Relaxed crystal structures

Li2HgSeI2 (Cmc21), relaxed in r2SCAN+rVV10:
{"group": "Cmc2_1", "cell": {"a": 13.757, "b": 7.43, "c": 7.199}, "sites": [["Li", "8b", 0.1693, 0.1499, 0], ["Hg", "4a", 0, 0.4737, 0.3761], ["Se", "4a", 0, 0.2727, 0.1011], ["I", "8b", 0.1605, 0.2014, 0.6169]]}

Li2HgOBr2 (Cmc21), relaxed in r2SCAN+rVV10:
{"group": "Cmc2_1", "cell": {"a": 11.361, "b": 6.772, "c": 6.514}, "sites": [["Li", "8b", 0.1409, 0.1689, 0], ["Hg", "4a", 0, 0.4815, 0.3138], ["O", "4a", 0, 0.3185, 0.0514], ["Br", "8b", 0.1642, 0.1848, 0.6029]]}

Li2HgSCl2 (Cmc21), relaxed in PBEsol:
{"group": "Cmc2_1", "cell": {"a": 12.541, "b": 6.59, "c": 6.619}, "sites": [["Li", "8b", 0.1828, 0.1255, 0], ["Hg", "4a", 0, 0.4913, 0.359], ["S", "4a", 0, 0.2506, 0.1015], ["Cl", "8b", 0.1755, 0.1985, 0.6458]]}

Li2HgSCl2 (Cmc21), relaxed in r2SCAN+rVV10:
{"group": "Cmc2_1", "cell": {"a": 12.363, "b": 6.611, "c": 6.597}, "sites": [["Li", "8b", 0.1813, 0.1226, 0], ["Hg", "4a", 0, 0.4832, 0.3783], ["S", "4a", 0, 0.2492, 0.1126], ["Cl", "8b", 0.1749, 0.201, 0.6453]]}

Li2HgOCl2 (Cmc21), relaxed in r2SCAN+rVV10:
{"group": "Cmc2_1", "cell": {"a": 10.621, "b": 6.571, "c": 6.43}, "sites": [["Li", "8b", 0.1513, 0.1573, 0], ["Hg", "4a", 0, 0.4861, 0.3092], ["O", "4a", 0, 0.3131, 0.0504], ["Cl", "8b", 0.1707, 0.1723, 0.6273]]}

Li2HgOF2 (Cmc21), relaxed in r2SCAN:
{"group": "Cmc2_1", "cell": {"a": 9.798, "b": 5.54, "c": 5.901}, "sites": [["Li", "8b", 0.1868, 0.1223, 0], ["Hg", "4a", 0, 0.5055, 0.2632], ["O", "4a", 0, 0.2553, 0.0183], ["F", "8b", 0.213, 0.1529, 0.6734]]}

Li2SrOBr2 (Cmc21), relaxed in r2SCAN:
{"group": "Cmc2_1", "cell": {"a": 11.324, "b": 6.723, "c": 7.234}, "sites": [["Li", "8b", 0.1291, 0.1493, 0], ["Sr", "4a", 0, 0.4348, 0.3427], ["O", "4a", 0, 0.2935, 0.0481], ["Br", "8b", 0.1687, 0.2116, 0.6251]]}

Li2TeO3 (Cmc21), relaxed in r2SCAN+rVV10:
{"group": "Cmc2_1", "cell": {"a": 9.355, "b": 6.832, "c": 4.856}, "sites": [["Li", "8b", 0.1748, 0.3665, 0.02], ["Te", "4a", 0, 0.2071, 0.5218], ["O", "4a", 0, 0.2637, 0.8959], ["O", "8b", 0.1653, 0.3489, 0.4249]]}

Li2CdOCl2 (Cmc21), relaxed in r2SCAN:
{"group": "Cmc2_1", "cell": {"a": 10.975, "b": 6.457, "c": 6.223}, "sites": [["Li", "8b", 0.1392, 0.1742, 0], ["Cd", "4a", 0, 0.4054, 0.3997], ["O", "4a", 0, 0.3168, 0.0776], ["Cl", "8b", 0.1663, 0.1805, 0.6086]]}

Li2HgSBr2 (Cmc21), relaxed in r2SCAN+rVV10:
{"group": "Cmc2_1", "cell": {"a": 12.638, "b": 6.969, "c": 6.826}, "sites": [["Li", "8b", 0.1733, 0.1371, 0], ["Hg", "4a", 0, 0.4797, 0.373], ["S", "4a", 0, 0.2694, 0.1045], ["Br", "8b", 0.1664, 0.1982, 0.6305]]}
